Relaxed structures from a DFT study of these cases:
- an O vacancy near the interface of amorphous HfO2 on amorphous InGaZn4O7
- an O vacancy with added N near the interface of amorphous HfO2 on amorphous InGaZn4O7

They can include metastable forms and reference structures, such as a clean host or a free molecule. Learned potentials proposed many of the starting structures, and made any amorphous part.

A periodic cell (Ga11Hf40In11NO156Zn44, net moment 1 μB), relaxed in r2SCAN:
263
Lattice="11 0 0 0 11 0 0 0 26.5684" pbc="T T T"
O 4.374 8.616 0.151
O 10.936 7.113 0.557
O 2.938 6.476 0.671
In 1.454 2.509 0.854
O 6.764 8.969 0.916
O 9.706 9.494 0.874
Zn 7.332 7.109 1.12
Zn 0.148 10.778 1.062
O 6.168 5.548 1.322
Zn 5.898 1.792 1.426
O 1.275 4.473 1.485
Zn 2.849 8.364 1.464
O 1.85 9.96 1.51
O 5.159 10.979 1.528
In 7.982 10.511 1.587
O 10.849 1.567 2.033
Zn 4.42 6.02 1.972
Zn 3.317 0.06 2.16
Zn 10.163 7.929 2.181
O 7.794 1.44 2.324
O 2.62 1.861 2.48
Zn 5.531 9.143 2.509
O 5.402 3.238 2.583
O 8.899 4.127 2.681
Zn 6.924 4.368 2.699
Ga 9.294 2.361 2.783
O 8.421 7.259 2.787
O 4.235 7.802 2.883
Zn 1.471 5.18 3.224
O 3.451 5.421 3.615
O 7.045 9.956 3.579
Zn 0.983 1.846 3.72
In 3.735 3.216 3.737
O 0.116 6.517 3.652
O 10.258 9.184 3.909
O 3.996 10.589 4.012
In 9.048 5.715 4.124
Zn 5.796 0.251 4.373
O 1.721 3.529 4.447
O 9.962 1.887 4.522
Zn 8.21 8.694 4.451
O 7.094 4.891 4.623
Ga 3.622 7.049 4.61
O 2.195 8.362 4.576
Zn 10.144 10.948 4.721
Ga 0.406 7.968 4.764
O 5.033 2.07 5.033
O 1.275 0.305 5.094
Ga 2.744 10.04 5.169
Zn 6.37 3.373 5.472
O 8.283 7.207 5.672
O 5.057 7.39 5.713
Zn 1.056 4.702 5.918
O 10.058 4.974 5.865
Zn 9.572 3.081 6.109
Zn 6.537 6.155 6.097
O 8.902 10.405 6.107
O 2.39 6.106 6.261
O 6.021 10.858 6.376
Ga 1.191 1.367 6.639
O 0.1 7.95 6.572
O 7.777 2.436 6.732
Zn 5.378 8.998 6.734
Zn 4.686 1.309 6.767
Ga 7.697 0.518 6.937
O 0.471 3.012 6.928
O 5.362 4.517 6.875
O 3.311 9.506 6.882
In 9.478 6.59 7.328
O 2.862 1.146 7.397
Zn 10.213 9.584 7.365
Zn 3.723 5.315 7.472
Zn 2.001 7.681 7.544
O 0.105 0.323 7.705
O 7.642 5.54 7.967
O 6.362 8.358 8.337
In 6.6 3.666 8.41
O 5.247 2.033 8.496
Ga 2.68 10.477 8.462
Zn 0.658 3.908 8.717
O 10.697 5.588 8.736
O 9.411 8.41 8.744
O 7.711 0.293 8.75
O 3.505 6.916 8.833
O 1.467 9.113 8.824
O 2.623 4.162 8.876
Zn 3.333 2.375 9.203
Ga 0.254 0.948 9.441
Zn 4.649 8.374 9.435
Zn 5.749 0.576 9.644
In 6.757 6.474 9.603
O 4.21 10.267 9.59
O 2.058 0.796 9.83
O 10.694 2.622 9.812
In 7.714 9.368 9.786
O 5.365 4.908 10.02
In 10.955 8.966 10.302
Zn 8.289 1.372 10.425
O 7.393 3.14 10.4
In 3.31 5.527 10.436
O 10.117 10.905 10.386
Ga 10.304 5.937 10.476
O 6.062 8.01 10.846
O 8.448 6.139 10.88
O 4.111 2.096 11.027
O 6.917 0.006 11.101
O 0.562 7.138 11.051
Zn 5.598 3.369 11.352
O 8.94 8.892 11.484
In 3.333 10.99 11.527
Zn 8.442 4.285 11.635
O 10.441 4.571 11.725
Zn 10.795 2.645 11.77
O 1.587 9.803 11.914
O 2.325 4.59 12.059
O 3.713 6.901 12.083
Zn 2.064 7.958 12.167
Zn 9.415 10.646 12.245
O 9.103 1.625 12.291
Zn 2.777 2.669 12.383
Zn 8.287 7.425 12.536
Ga 5.168 7.955 12.556
O 4.715 9.742 12.577
O 1.048 1.812 12.945
Zn 6.378 10.787 12.945
Zn 0.629 5.389 13.12
O 5.17 4.018 13.154
O 6.538 7.041 13.408
O 3.735 0.939 13.457
O 8.21 4.122 13.564
Zn 3.508 5.118 13.607
Zn 1.036 10.835 13.672
O 6.561 1.622 13.782
O 1.384 7.128 13.767
Ga 8.287 2.287 13.862
Zn 6.493 5.107 13.949
O 9.474 6.734 13.911
O 10.19 9.975 13.877
Zn 10.742 8.123 14.327
O 7.146 9.595 14.297
O 2.997 3.204 14.38
N 10.937 4.269 14.615
Zn 4.073 10.263 14.601
Hf 4.832 2.236 14.685
O 4.509 8.213 14.728
O 2.182 9.708 14.869
Hf 1.201 2.633 14.972
O 9.298 1.518 15.187
Hf 9.227 5.329 15.361
O 3.098 5.749 15.422
Hf 2.57 7.71 15.419
Hf 8.731 10.328 15.385
Hf 6.482 7.861 15.535
O 0.972 0.81 15.573
O 7.204 5.901 15.612
O 4.761 0.688 16.021
O 5.091 3.762 16.048
O 8.443 8.351 16.144
O 8.173 3.783 16.236
O 0.635 7.932 16.16
O 7.531 0.462 16.57
O 10.245 9.993 16.624
O 1.812 3.319 16.793
Hf 1.307 10.262 16.868
O 5.339 6.563 17.031
O 5.853 9.1 17.028
Hf 3.373 4.641 17.122
O 9.807 6.032 17.138
Hf 8.723 2.092 17.213
O 2.889 8.775 17.189
Hf 6.574 4.712 17.383
Hf 10.088 8.043 17.479
Hf 5.83 0.068 17.682
O 1.917 0.708 18.069
O 10.228 3.52 18.083
Hf 4.443 7.92 18.208
O 10.124 1.033 18.298
O 7.223 2.846 18.332
O 2.941 6.226 18.316
Hf 0.878 2.308 18.526
O 4.861 4.264 18.508
O 0.329 9.388 18.649
O 7.662 5.808 18.74
O 8.743 8.661 18.937
O 7.453 0.258 19.041
O 4.7 9.879 18.98
O 5.064 1.488 19.218
O 2.288 3.796 19.22
Hf 9.537 5.109 19.201
O 0.26 6.84 19.333
Hf 9.332 10.609 19.575
O 5.615 7.417 19.845
Hf 4.159 3.225 20.098
Hf 1.816 5.668 20.093
Hf 7.178 1.979 20.322
Hf 7.637 7.694 20.313
O 8.618 3.635 20.39
Hf 1.045 8.767 20.386
O 0.6 1.991 20.523
O 2.734 7.567 20.615
O 2.366 10.311 20.569
Hf 4.328 10.967 20.57
O 10.919 4.667 20.751
O 8.956 1.119 20.855
O 8.95 6.399 20.949
O 5.871 3.408 21.117
O 10.849 10.337 21.061
O 3.302 1.666 21.193
O 3.548 4.995 21.197
O 8.32 9.514 21.301
O 6.13 0.519 21.45
Hf 9.982 2.739 21.581
Hf 4.664 7.371 21.68
Hf 1.554 0.712 21.849
O 4.68 9.437 21.903
O 10.927 7.981 22.074
O 6.681 7.98 22.177
O 1.382 5.939 22.32
Hf 10.194 5.892 22.481
O 7.836 2.53 22.681
O 5.718 5.874 22.653
Hf 6.562 10.037 22.732
Hf 9.856 9.863 22.856
O 10.813 1.149 22.956
O 1.711 3.255 22.966
Hf 6.52 4.061 22.98
O 1.618 9.718 23.012
O 10.277 3.937 23.216
Hf 2.935 4.679 23.152
O 8.252 5.482 23.449
O 3.542 7.277 23.372
Hf 1.512 7.708 23.473
O 4.601 3.475 23.637
O 8.256 10.881 23.573
O 2.34 0.992 23.792
O 8.809 8.261 23.794
Hf 7.083 7.069 24.108
O 5.702 0.587 24.246
Hf 0.518 2.468 24.496
O 10.935 6.714 24.486
O 6.025 8.883 24.519
Hf 7.738 1.507 24.665
O 10.759 9.666 24.742
Hf 4.04 1.881 24.862
Zn 9.116 4.141 24.911
O 2.439 5.673 24.873
O 7.159 3.575 24.982
Hf 1.819 10.428 25.01
O 9.524 2.092 25.12
O 5.572 6.11 25.267
O 2.126 8.41 25.295
Hf 3.888 7.163 25.485
O 2.375 2.909 25.594
Hf 9.828 8.092 25.65
O 3.64 0.023 25.778
O 10.963 4.104 25.751
O 8.168 6.991 25.92
O 0.796 0.875 26.06
Hf 5.539 10.182 26.075
O 7.264 0.395 26.331
Zn 5.887 4.398 26.277
O 5.086 2.602 26.387
Hf 1.074 5.638 26.417

A periodic cell (Ga11Hf40In11NO156Zn44, charge +1), relaxed in r2SCAN:
263
Lattice="11 0 0 0 11 0 0 0 26.5684" pbc="T T T"
O 4.387 8.615 0.139
O 10.942 7.114 0.554
O 2.947 6.476 0.667
In 1.446 2.515 0.853
O 6.757 8.963 0.933
O 9.708 9.491 0.876
Zn 7.338 7.11 1.127
Zn 0.143 10.782 1.055
O 6.175 5.548 1.319
Zn 5.914 1.792 1.431
O 1.871 9.973 1.43
O 1.277 4.478 1.481
Zn 2.861 8.367 1.461
O 5.174 10.983 1.516
In 7.987 10.503 1.601
O 10.847 1.566 2.028
Zn 4.424 6.019 1.976
Zn 3.323 0.066 2.135
Zn 10.164 7.925 2.183
O 7.793 1.442 2.314
O 2.623 1.861 2.471
Zn 5.527 9.146 2.531
O 5.396 3.246 2.564
O 8.898 4.128 2.679
Zn 6.926 4.369 2.704
Ga 9.293 2.363 2.783
O 8.42 7.261 2.785
O 4.233 7.801 2.879
Zn 1.47 5.183 3.222
O 3.455 5.418 3.61
O 0.116 6.521 3.644
O 7.048 9.96 3.582
Zn 0.984 1.847 3.715
In 3.732 3.217 3.734
O 10.263 9.186 3.904
O 4.003 10.581 3.985
In 9.048 5.72 4.124
Zn 5.796 0.256 4.373
O 1.719 3.531 4.438
O 9.963 1.886 4.518
Zn 8.219 8.716 4.481
O 7.091 4.891 4.619
Ga 3.617 7.041 4.618
O 2.197 8.365 4.563
Zn 10.156 10.95 4.721
Ga 0.41 7.969 4.76
O 5.037 2.074 5.019
O 1.284 0.308 5.084
Ga 2.754 10.041 5.155
Zn 6.378 3.371 5.48
O 8.282 7.205 5.672
O 5.062 7.392 5.705
Zn 1.06 4.705 5.913
O 10.061 4.976 5.86
Zn 9.578 3.083 6.108
Zn 6.537 6.155 6.097
O 8.899 10.391 6.093
O 2.402 6.11 6.247
O 6.023 10.862 6.37
Ga 1.197 1.371 6.631
O 0.104 7.947 6.567
O 7.782 2.434 6.724
Zn 5.383 8.999 6.729
Zn 4.691 1.317 6.762
Ga 7.705 0.516 6.927
O 0.478 3.017 6.923
O 5.365 4.517 6.871
O 3.321 9.511 6.868
In 9.481 6.589 7.329
O 2.867 1.149 7.387
Zn 10.223 9.583 7.36
Zn 3.725 5.314 7.471
Zn 2.004 7.682 7.538
O 0.097 0.334 7.69
O 7.642 5.542 7.965
O 6.367 8.358 8.335
In 6.604 3.669 8.411
Ga 2.689 10.481 8.447
O 5.248 2.036 8.494
O 7.718 0.293 8.74
Zn 0.661 3.909 8.715
O 10.699 5.587 8.735
O 9.418 8.411 8.737
O 3.504 6.917 8.829
O 1.469 9.124 8.805
O 2.627 4.164 8.872
Zn 3.337 2.377 9.201
Ga 0.255 0.951 9.429
Zn 4.652 8.373 9.426
Zn 5.76 0.57 9.627
In 6.76 6.476 9.604
O 4.214 10.267 9.582
O 2.061 0.799 9.819
O 10.696 2.622 9.811
In 7.725 9.368 9.778
O 5.367 4.909 10.02
In 10.965 8.967 10.29
Zn 8.298 1.371 10.415
O 7.398 3.138 10.398
In 3.31 5.527 10.432
O 10.123 10.903 10.377
Ga 10.314 5.941 10.476
O 6.058 8.013 10.845
O 8.454 6.139 10.88
O 4.113 2.095 11.031
O 0.576 7.142 11.035
O 6.923 0.004 11.088
Zn 5.606 3.368 11.348
O 8.946 8.89 11.481
In 3.332 10.988 11.508
Zn 8.452 4.283 11.626
O 10.451 4.571 11.725
Zn 10.802 2.639 11.767
O 1.595 9.8 11.911
O 2.328 4.585 12.058
O 3.716 6.895 12.092
Zn 2.06 7.95 12.164
Zn 9.431 10.642 12.238
O 9.11 1.618 12.283
Zn 2.788 2.668 12.384
Zn 8.29 7.422 12.531
Ga 5.17 7.957 12.552
O 4.721 9.753 12.582
O 1.059 1.812 12.943
Zn 6.403 10.782 12.931
Zn 0.622 5.358 13.146
O 5.181 4.019 13.151
O 6.537 7.042 13.41
O 3.71 0.932 13.458
O 8.208 4.117 13.555
Zn 3.52 5.129 13.593
Zn 1.046 10.844 13.67
O 6.561 1.618 13.768
Ga 8.291 2.282 13.848
O 1.384 7.117 13.764
Zn 6.501 5.108 13.949
O 9.478 6.723 13.901
O 10.202 9.975 13.876
Zn 10.742 8.117 14.307
O 7.153 9.591 14.291
O 3.013 3.204 14.37
N 10.946 4.255 14.634
Zn 4.082 10.257 14.582
Hf 4.843 2.241 14.684
O 4.51 8.224 14.725
O 2.187 9.716 14.867
Hf 1.205 2.652 14.967
O 9.291 1.506 15.177
Hf 9.258 5.301 15.339
O 3.117 5.753 15.416
Hf 2.568 7.709 15.408
Hf 8.736 10.327 15.374
Hf 6.495 7.853 15.529
O 0.967 0.826 15.584
O 7.218 5.896 15.608
O 4.769 0.676 16
O 5.112 3.756 16.045
O 0.634 7.948 16.149
O 8.449 8.35 16.14
O 8.185 3.777 16.231
O 7.535 0.462 16.563
O 10.24 10.001 16.631
O 1.842 3.311 16.802
Hf 1.306 10.26 16.857
O 5.345 6.554 17.024
O 5.861 9.094 17.023
Hf 3.394 4.648 17.117
O 9.814 6.024 17.132
Hf 8.733 2.085 17.201
O 2.89 8.767 17.182
Hf 6.592 4.715 17.372
Hf 10.088 8.039 17.469
Hf 5.835 0.06 17.67
O 1.929 0.703 18.066
O 10.243 3.518 18.085
Hf 4.449 7.919 18.197
O 10.134 1.034 18.3
O 7.237 2.844 18.323
O 2.951 6.222 18.318
Hf 0.89 2.31 18.525
O 4.878 4.261 18.504
O 0.337 9.381 18.641
O 7.682 5.818 18.741
O 8.756 8.653 18.938
O 7.461 0.248 19.029
O 4.704 9.877 18.973
O 5.075 1.486 19.212
O 2.298 3.791 19.232
Hf 9.557 5.106 19.201
O 0.264 6.827 19.33
Hf 9.34 10.601 19.57
O 5.623 7.411 19.835
Hf 4.17 3.223 20.091
Hf 1.828 5.665 20.091
Hf 7.186 1.974 20.296
Hf 7.647 7.675 20.301
O 8.624 3.631 20.387
Hf 1.055 8.764 20.375
O 0.608 1.986 20.523
O 2.741 7.566 20.616
O 2.376 10.307 20.57
Hf 4.34 10.963 20.565
O 8.958 1.116 20.849
O 10.93 4.662 20.753
O 8.954 6.385 20.965
O 5.885 3.395 21.115
O 10.858 10.334 21.056
O 3.314 1.662 21.191
O 3.571 5.003 21.194
O 8.329 9.51 21.299
O 6.145 0.516 21.441
Hf 9.986 2.732 21.577
Hf 4.678 7.364 21.669
Hf 1.565 0.708 21.848
O 4.696 9.43 21.896
O 10.946 7.976 22.066
O 6.695 7.97 22.166
O 1.396 5.934 22.318
Hf 10.216 5.892 22.482
O 5.751 5.868 22.645
O 7.866 2.531 22.697
Hf 6.588 10.025 22.707
Hf 9.878 9.849 22.853
O 10.825 1.15 22.959
O 1.736 3.257 22.971
Hf 6.525 4.048 22.967
O 1.617 9.724 23.02
Hf 2.956 4.69 23.148
O 10.304 3.931 23.212
O 3.559 7.255 23.365
O 8.274 5.456 23.484
Hf 1.532 7.708 23.466
O 4.617 3.475 23.635
O 8.275 10.869 23.572
O 2.354 0.99 23.795
O 8.834 8.239 23.779
Hf 7.095 7.07 24.104
O 5.722 0.599 24.243
Hf 0.543 2.468 24.491
O 10.957 6.715 24.483
O 6.052 8.885 24.508
Hf 7.74 1.479 24.663
O 10.767 9.667 24.749
Hf 4.049 1.877 24.85
Zn 9.124 4.116 24.888
O 2.454 5.663 24.875
O 7.162 3.556 24.989
Hf 1.829 10.426 25.025
O 9.527 2.116 25.122
O 5.588 6.105 25.261
O 2.145 8.405 25.284
Hf 3.898 7.154 25.484
O 2.401 2.901 25.604
O 10.983 4.098 25.743
Hf 9.84 8.092 25.65
O 3.66 0.028 25.771
O 8.164 7.014 25.924
O 0.793 0.885 26.049
Hf 5.553 10.176 26.066
O 7.29 0.368 26.325
Zn 5.906 4.408 26.277
O 5.13 2.605 26.38
Hf 1.083 5.641 26.414

A periodic cell (Ga11Hf40In11NO156Zn44, charge +1), relaxed in r2SCAN:
263
Lattice="11 0 0 0 11 0 0 0 26.5684" pbc="T T T"
O 4.416 8.603 0.099
O 2.973 6.46 0.642
O 10.962 7.111 0.554
In 1.487 2.523 0.846
O 6.79 8.973 0.904
O 9.731 9.492 0.88
Zn 7.345 7.111 1.119
Zn 0.157 10.792 1.054
O 6.189 5.544 1.313
Zn 5.901 1.804 1.446
Zn 2.881 8.367 1.395
O 1.89 9.972 1.396
O 1.308 4.482 1.482
O 5.189 10.984 1.504
In 8.003 10.517 1.582
Zn 4.425 5.974 1.95
O 10.861 1.579 2.017
Zn 3.339 0.063 2.122
Zn 10.171 7.916 2.184
O 7.796 1.449 2.304
O 2.634 1.855 2.475
Zn 5.558 9.166 2.491
O 5.373 3.262 2.577
O 8.891 4.122 2.684
Zn 6.918 4.361 2.708
Ga 9.3 2.361 2.775
O 8.426 7.256 2.788
O 4.272 7.803 2.817
Zn 1.474 5.17 3.239
O 3.454 5.438 3.628
O 7.065 9.96 3.574
Zn 0.988 1.837 3.704
O 0.112 6.494 3.652
In 3.733 3.208 3.762
O 10.283 9.165 3.907
O 4.016 10.547 3.965
In 9.031 5.707 4.125
Zn 5.802 0.228 4.386
O 9.962 1.865 4.512
O 1.72 3.516 4.455
Ga 3.701 7.103 4.514
Zn 8.215 8.688 4.461
O 7.072 4.874 4.636
O 2.22 8.328 4.583
Zn 10.149 10.929 4.712
Ga 0.423 7.938 4.761
O 5.042 2.044 5.036
O 1.294 0.288 5.058
Ga 2.765 10.029 5.142
Zn 6.373 3.349 5.491
O 8.251 7.19 5.676
O 5.054 7.37 5.718
Zn 1.004 4.66 5.945
O 10.012 4.934 5.859
Zn 9.552 3.042 6.106
Zn 6.52 6.123 6.122
O 8.886 10.383 6.087
O 2.298 6.022 6.393
O 6.027 10.829 6.386
Ga 1.201 1.347 6.606
O 0.067 7.91 6.554
Zn 4.715 1.29 6.787
O 7.763 2.415 6.753
Zn 5.382 8.971 6.763
O 3.363 9.523 6.845
Ga 7.698 0.494 6.947
O 0.446 2.968 6.944
O 5.344 4.468 6.911
In 9.438 6.551 7.321
Zn 10.192 9.54 7.327
O 2.875 1.143 7.353
Zn 3.704 5.266 7.473
O 0.114 0.269 7.646
Zn 1.93 7.573 7.577
O 7.586 5.546 8.021
O 6.344 8.329 8.402
Ga 2.686 10.441 8.39
In 6.597 3.648 8.45
O 5.237 2 8.55
Zn 0.646 3.849 8.744
O 10.676 5.53 8.692
O 9.404 8.363 8.719
O 7.721 0.275 8.758
O 1.492 9.06 8.778
O 3.537 6.878 8.866
O 2.616 4.096 8.976
Zn 3.346 2.314 9.203
Ga 0.208 0.896 9.379
Zn 4.62 8.374 9.481
O 4.151 10.246 9.623
O 2.033 0.775 9.725
In 6.716 6.484 9.691
Zn 5.69 0.558 9.757
O 10.685 2.554 9.842
In 7.736 9.359 9.774
O 5.376 4.868 10.124
In 10.972 8.884 10.249
O 10.116 10.806 10.32
Zn 8.319 1.329 10.411
O 7.407 3.091 10.429
In 3.329 5.515 10.444
Ga 10.301 5.887 10.43
O 8.446 6.091 10.892
O 5.988 8.084 10.943
O 0.61 7.047 10.977
O 4.209 1.917 11.141
O 6.935 10.953 11.111
Zn 5.665 3.316 11.431
O 8.96 8.809 11.459
In 3.066 10.97 11.456
Zn 8.539 4.209 11.61
O 10.516 4.523 11.646
Zn 10.932 2.511 11.815
O 1.492 9.63 11.855
O 2.397 4.604 12.145
O 3.766 6.906 12.146
Zn 2.049 7.84 12.134
O 9.177 1.49 12.247
Zn 2.85 2.757 12.249
Zn 9.438 10.542 12.208
Zn 8.315 7.369 12.536
O 1.48 1.361 12.567
Ga 5.139 8.101 12.673
O 4.558 10.035 12.766
Zn 6.427 10.837 12.953
Zn 0.584 5.382 13.092
O 5.194 4.045 13.231
O 6.566 7.077 13.427
O 8.237 4.097 13.538
Zn 3.646 5.311 13.534
O 6.686 1.665 13.736
Zn 1.01 10.695 13.662
Ga 8.542 2.27 13.837
O 10.676 2.942 13.821
O 1.391 7.09 13.776
Zn 6.604 5.15 13.889
O 9.524 6.644 13.894
O 10.175 9.898 13.884
O 3.268 2.464 14.185
Zn 10.73 8.067 14.343
O 7.117 9.592 14.302
N 0.073 4.174 14.603
O 4.525 8.14 14.648
Hf 5.13 2.374 14.804
Zn 4.184 10.144 14.821
Hf 1.395 2.524 14.922
O 2.249 9.685 14.854
O 9.221 1.359 15.274
Hf 9.309 5.211 15.334
O 3.126 5.652 15.382
Hf 2.566 7.636 15.416
Hf 8.72 10.285 15.404
O 0.94 0.762 15.516
Hf 6.541 7.8 15.547
O 7.28 5.851 15.621
O 4.82 0.665 15.908
O 5.178 3.805 16.11
O 8.219 3.707 16.221
O 0.666 7.897 16.152
O 8.441 8.3 16.16
O 7.504 0.393 16.621
O 10.255 9.926 16.637
O 1.993 3.228 16.723
Hf 1.312 10.216 16.848
O 5.385 6.564 17.014
O 5.807 9.107 16.964
O 9.844 5.981 17.087
O 2.938 8.768 17.136
Hf 8.743 2.022 17.241
Hf 3.418 4.654 17.183
Hf 6.672 4.731 17.425
Hf 10.121 7.978 17.501
Hf 5.835 0.064 17.702
O 1.951 0.662 18.014
O 10.293 3.486 18.073
Hf 4.477 7.923 18.196
O 10.179 0.99 18.291
O 2.956 6.266 18.287
O 7.272 2.874 18.359
Hf 0.937 2.283 18.486
O 4.928 4.304 18.531
O 0.419 9.306 18.637
O 7.742 5.851 18.747
O 8.782 8.659 18.932
O 4.749 9.858 18.998
O 7.48 0.292 19.053
O 2.342 3.824 19.14
O 5.06 1.486 19.174
Hf 9.628 5.102 19.189
O 0.225 6.738 19.246
Hf 9.349 10.602 19.594
O 5.648 7.4 19.828
Hf 4.202 3.232 20.099
Hf 1.823 5.664 20.096
Hf 7.682 7.667 20.303
Hf 7.242 2.009 20.361
O 8.687 3.651 20.401
Hf 1.114 8.819 20.411
O 0.679 1.99 20.481
O 2.751 7.556 20.612
O 2.416 10.341 20.583
Hf 4.379 10.981 20.579
O 10.993 4.645 20.74
O 9.02 1.141 20.849
O 9.001 6.389 20.958
O 10.888 10.356 21.049
O 5.904 3.427 21.107
O 3.365 1.682 21.207
O 3.539 4.955 21.194
O 8.362 9.518 21.291
O 6.173 0.531 21.44
Hf 10.074 2.756 21.559
Hf 4.709 7.378 21.675
Hf 1.607 0.746 21.874
O 4.729 9.442 21.893
O 10.98 7.979 22.049
O 6.727 7.978 22.157
O 1.407 5.924 22.318
Hf 10.209 5.904 22.512
O 5.75 5.879 22.622
O 7.83 2.526 22.657
Hf 6.62 10.032 22.713
O 10.847 1.154 22.941
O 1.701 3.191 22.91
Hf 9.916 9.862 22.86
Hf 6.538 4.068 22.991
O 1.626 9.721 23.014
Hf 2.917 4.625 23.142
O 10.299 3.945 23.207
O 3.584 7.304 23.361
O 8.276 5.478 23.461
Hf 1.554 7.699 23.467
O 4.614 3.474 23.626
O 8.306 10.88 23.555
O 2.381 0.976 23.808
O 8.87 8.246 23.77
Hf 7.126 7.079 24.104
O 5.739 0.594 24.234
Hf 0.53 2.455 24.506
O 10.964 6.717 24.478
O 6.093 8.896 24.493
Hf 7.762 1.498 24.649
O 2.453 5.673 24.837
O 10.783 9.686 24.759
Hf 4.078 1.877 24.866
Zn 9.14 4.134 24.914
O 7.187 3.564 24.977
Hf 1.855 10.419 25.039
O 9.55 2.091 25.108
O 5.616 6.097 25.239
O 2.146 8.393 25.293
Hf 3.926 7.139 25.457
O 2.401 2.93 25.565
O 10.988 4.105 25.745
Hf 9.861 8.102 25.657
O 3.682 0.025 25.778
O 8.194 7.015 25.916
O 0.827 0.892 26.055
Hf 5.583 10.181 26.056
O 7.314 0.378 26.305
Zn 5.926 4.393 26.277
O 5.114 2.603 26.389
Hf 1.103 5.64 26.408
